Relaxed surfaces of HgBeS2 (I-42d)

Miller indices refer to the conventional cell with roughly a = 5.5 Å, c = 10.3 Å. A slab's termination, or an adsorbate's site, needn't be the most stable one. Unless it was free, the lattice is the bulk crystal's, which may come from another functional.

A (102) slab (12 Be, 12 Hg and 24 S atoms), relaxed in r2SCAN:
48
Lattice="5.4811 0 0 0 14.9929 0 0 0 23.9981" pbc="T T F"
S 4.268 2.237 6.952
S 4.542 5.611 7.169
S 3.767 13.04 7.227
S 4.004 8.953 7.484
Hg 5.166 0.045 7.642
Be 5.228 3.812 7.785
Hg 5.196 11.106 7.757
Be 5.223 7.398 7.867
Hg 2.81 1.743 8.99
Hg 2.799 5.542 8.96
S 1.366 7.619 9.057
Be 2.835 12.965 9.101
Be 2.777 9.206 9.159
S 1.794 11.096 9.167
S 1.109 3.646 9.277
S 1.471 14.6 9.401
S 4.198 13.115 10.768
S 4.551 1.612 10.995
Be 0.048 3.5 11.133
S 3.792 9.11 11.07
Hg 0.099 10.946 11.129
Be 0.082 14.735 11.057
S 4.106 5.067 11.233
Hg 0.009 7.185 11.255
Hg 2.749 1.537 12.743
S 1.365 3.656 12.765
Be 2.789 5.222 12.865
Be 2.822 8.98 12.941
Hg 2.84 12.769 12.869
S 1.052 14.605 12.928
S 1.81 7.111 13.003
S 1.458 10.6 13.23
S 4.212 9.116 14.598
S 3.85 5.077 14.721
S 4.534 12.619 14.831
Be 0.037 14.509 14.839
S 4.107 1.104 14.941
Be 0.095 10.75 14.897
Hg 0.059 3.18 15.038
Hg 0.069 6.979 15.008
Be 2.483 1.325 16.132
Be 2.488 4.91 16.213
Hg 2.455 12.61 16.241
Hg 2.425 8.677 16.357
S 1.263 14.763 16.514
S 1.801 3.112 16.83
S 1.026 10.676 16.771
S 1.528 6.485 17.046

A (110) slab (6 Be, 6 Hg and 12 S atoms), relaxed in r2SCAN:
24
Lattice="6.4168 0 0 -1.7351 6.1778 0 0 0 24.3579" pbc="T T F"
S -0.803 5.119 6.967
S 3.523 2.618 7.482
Hg 2.892 0.263 7.581
Be 5.43 3.297 7.808
S 0.375 2.433 9.029
Be 2.418 3.067 9.227
Hg 4.665 6.069 9.17
S 2.363 5.148 9.549
S 3.268 2.046 10.92
Be 1.531 6.111 11.238
Hg -0.825 3.05 11.278
S -0.521 5.573 11.425
S 2.687 5.573 12.933
Hg 2.383 3.05 13.08
Be -1.677 6.111 13.119
S 0.059 2.046 13.438
S -0.845 5.148 14.809
Be -0.791 3.067 15.131
Hg 1.456 6.069 15.188
S 3.583 2.433 15.329
Be 2.221 3.297 16.55
Hg 6.1 0.263 16.777
S 0.315 2.618 16.876
S 2.405 5.119 17.391

A (103) slab (16 Be, 16 Hg and 32 S atoms), relaxed in r2SCAN with the first 22 atoms held:
64
Lattice="10.0628 0 0 2.9855 10.5478 0 0 0 25.7202" pbc="T T F"
S 3.554 3.266 10.853
S 5.047 8.54 10.853
Be 4.645 1.533 11.413
Be 6.138 6.807 11.413
S 6.686 1.991 11.774
S 8.179 7.265 11.774
Be 8.184 0.532 12.136
Be 9.677 5.806 12.136
S 10.021 1.436 12.696
S 11.514 6.71 12.696
Hg 3.152 4.804 12.86
Hg 4.645 10.078 12.86
S 3.904 0.708 13.222
S 5.397 5.981 13.222
Hg 6.691 3.803 13.584
Hg 8.184 9.076 13.584
S 9.139 4.534 13.748
S 10.632 9.808 13.748
Be 10.23 2.801 14.308
Be 11.722 8.075 14.308
S 2.208 3.259 14.67
S 3.7 8.533 14.67
S 4.263 3.528 7.31
S 5.448 8.859 7.315
Hg 7.363 7.6 7.636
Hg 2.407 2.192 7.745
S 9.719 7.278 7.846
S 8.059 2.042 7.858
Hg 5.695 1.565 8.214
S 2.583 6.014 8.692
S 0.993 0.722 8.925
Be 9.015 0.677 8.926
Be 10.666 5.867 8.942
Be 5.499 9.687 9.135
Be 4.065 4.618 9.189
S 5.891 5.565 9.684
S 4.418 0.125 9.791
Hg 7.462 3.689 9.835
Hg 9.181 8.742 9.937
S 9.817 4.683 10.35
S 11.4 9.945 10.369
Hg 2.691 7.638 10.55
Hg 1.155 2.631 10.889
Be 3.665 1.804 14.978
Be 5.157 7.029 15.038
S 5.529 2.651 15.6
S 7.049 7.935 15.566
Hg 7.312 0.765 15.943
Hg 8.771 6.03 15.865
S 9.547 1.892 16.091
S 10.96 7.282 16.151
S 3.018 0.35 16.474
Be 5.981 4.302 16.694
Hg 2.383 5.177 16.678
S 4.739 5.901 16.752
Be 7.49 9.509 16.76
Hg 3.463 9.359 16.926
Be 9.338 3.412 17.399
S 7.737 4.591 17.672
Be 10.801 8.726 17.684
S 9.155 9.913 17.744
Hg 2.131 2.052 17.834
S 11.007 3.962 18.508
S 12.291 9.281 18.884
